Relaxed point defects in In2SeS (P3m1)

Each is one defect in a periodic cell, named by the atoms that it adds and removes. Nearby atoms may have rearranged, and its site needn't be the most stable one. Unless it was free, the lattice is the bulk crystal's, which may come from another functional.

One Se vacancy (In24S12Se11, charge +1, atomic moments summing to 0.6 μB), relaxed in r2SCAN+rVV10:
47
Lattice="8.0196 0 -9.244 -4.0098 6.9452 -9.244 4.0098 6.9452 9.244" pbc="T T T"
In 3.757 8.229 -14.816
Se 5.958 3.787 -13.387
Se -0.033 6.976 -13.314
In 5.794 3.422 -9.43
In 0.04 6.812 -9.401
In 7.932 7.014 -9.437
In 5.965 10.271 -9.377
In 3.967 6.93 -9.339
S 5.865 12.66 -8.073
S 7.904 2.068 -8.003
S 6.026 5.744 -7.877
S -1.96 5.736 -7.808
S 3.966 9.226 -7.765
S 8.017 9.274 -7.789
S 3.939 2.286 -7.691
S 2.025 5.773 -7.741
S 0.082 9.182 -7.738
In 5.936 12.961 -5.627
In 6.139 5.674 -5.469
In -2.09 6.213 -5.39
In 4.126 9.326 -5.353
In 8.06 9.435 -5.376
In 4.03 2.36 -5.273
In 2.113 5.842 -5.335
In 0.226 9.253 -5.255
Se 9.89 3.379 -4.782
Se 6.287 3.285 -4.327
Se 4.2 6.948 -4.176
Se 8.01 7.055 -4.181
Se 6.068 10.679 -4.234
Se 0.119 6.973 -4.05
Se 2.068 3.572 -3.994
Se 2.12 10.488 -4.031
In 0.083 13.538 -0.34
In 6.09 3.579 -0.12
In 7.792 7.011 -0.082
In 4.12 7.052 -0.121
In 5.951 10.38 -0.002
In 2.08 10.374 0.083
S 1.963 5.806 1.409
S 5.914 5.77 1.57
S 3.985 9.226 1.624
In 1.891 3.348 1.709
In 2.024 5.992 3.873
In 5.978 5.881 3.968
In 3.993 9.485 4.025
Se 3.952 7.074 5.187
